Relaxed crystal structures

CaCd2As2 (P-3m1), relaxed in HSE06:
{"group": "P-3m1", "cell": {"a": 4.419, "c": 7.199}, "sites": [["Ca", "1a", 0, 0, 0], ["Cd", "2d", "1/3", "2/3", 0.3656], ["As", "2d", "1/3", "2/3", 0.7621]]}

Ba2CdAs2 (Cmc21), relaxed in HSE06:
{"group": "Cmc2_1", "cell": {"a": 4.607, "b": 17.481, "c": 8.147}, "sites": [["Ba", "4a", 0, 0.2957, 0.59], ["Ba", "4a", 0, 0.4614, 0.2495], ["Cd", "4a", 0, 0.0941, 0.3987], ["As", "4a", 0, 0.0596, 0.0516], ["As", "4a", 0, 0.3288, -0.0215]]}

Ba2ZnAs2 (Ibam), relaxed in HSE06:
{"group": "Ibam", "cell": {"a": 13.492, "b": 6.919, "c": 6.588}, "sites": [["Ba", "8j", 0.3615, 0.1971, 0], ["Zn", "4a", 0, 0, 0.25], ["As", "8j", 0.1078, 0.2016, 0]]}

Rb2SnAs2 (Ibam), relaxed in HSE06:
{"group": "Ibam", "cell": {"a": 14.1, "b": 7.54, "c": 6.982}, "sites": [["Rb", "8j", 0.3552, 0.1598, 0], ["Sn", "4a", 0, 0, 0.25], ["As", "8j", 0.1022, 0.1792, 0]]}

Rb2PtAs2 (Cmcm), relaxed in HSE06:
{"group": "Cmcm", "cell": {"a": 10.726, "b": 8.339, "c": 6.808}, "sites": [["Rb", "8g", 0.1947, 0.4304, 0.25], ["Pt", "4c", 0, 0.0375, 0.25], ["As", "8f", 0, 0.7872, 0.0509]]}

Rb2PtAs2 (Cmcm), relaxed in HSE06:
{"group": "Cmcm", "cell": {"a": 6.742, "b": 14.686, "c": 6.346}, "sites": [["Rb", "4c", 0, 0.4176, 0.25], ["Rb", "4c", 0, 0.7939, 0.25], ["Pt", "4a", 0, 0, 0], ["As", "8g", 0.1788, 0.1035, 0.25]]}

Rb2ZrAs2 (Ibam), relaxed in HSE06:
{"group": "Ibam", "cell": {"a": 13.964, "b": 7.718, "c": 6.931}, "sites": [["Rb", "8j", 0.3471, 0.1411, 0], ["Zr", "4a", 0, 0, 0.25], ["As", "8j", 0.097, 0.1831, 0]]}

Rb2PbAs2 (Ibam), relaxed in HSE06:
{"group": "Ibam", "cell": {"a": 14.15, "b": 7.594, "c": 7.211}, "sites": [["Rb", "8j", 0.3561, 0.16, 0], ["Pb", "4a", 0, 0, 0.25], ["As", "8j", 0.1047, 0.1851, 0]]}

Rb2As2Te (P21), relaxed in HSE06:
{"group": "P2_1", "cell": {"a": 7.377, "b": 6.661, "c": 7.716, "beta": 96.36}, "sites": [["Rb", "2a", 0.4092, 0.3654, 0.1406], ["Rb", "2a", 0.1574, 0.25, 0.6013], ["Te", "2a", 0.3313, 0.8449, 0.3253], ["As", "2a", 0.1587, -0.0459, 1.0225], ["As", "2a", -0.0643, 0.167, 0.1521]]}

Rb2BaAs2 (P63/mmc), relaxed in HSE06:
{"group": "P6_3/mmc", "cell": {"a": 5.495, "c": 15.037}, "sites": [["Ba", "2b", 0, 0, 0.25], ["As", "4f", "1/3", "2/3", 0.1663], ["Rb", "4f", "1/3", "2/3", 0.5686]]}

Rb2BaAs2 (R3m), relaxed in HSE06:
{"group": "R3m", "cell": {"a": 5.464, "c": 22.676}, "sites": [["Ba", "3a", 0, 0, 0], ["As", "3a", 0, 0, 0.6124], ["As", "3a", 0, 0, 0.7242], ["Rb", "3a", 0, 0, 0.4552], ["Rb", "3a", 0, 0, 0.2135]]}

Rb2BaAs2 (P63/mmc), relaxed in HSE06:
{"group": "P6_3/mmc", "cell": {"a": 5.411, "c": 16.386}, "sites": [["Ba", "2c", "1/3", "2/3", 0.25], ["As", "4e", 0, 0, 0.1724], ["Rb", "4f", "1/3", "2/3", 0.5811]]}
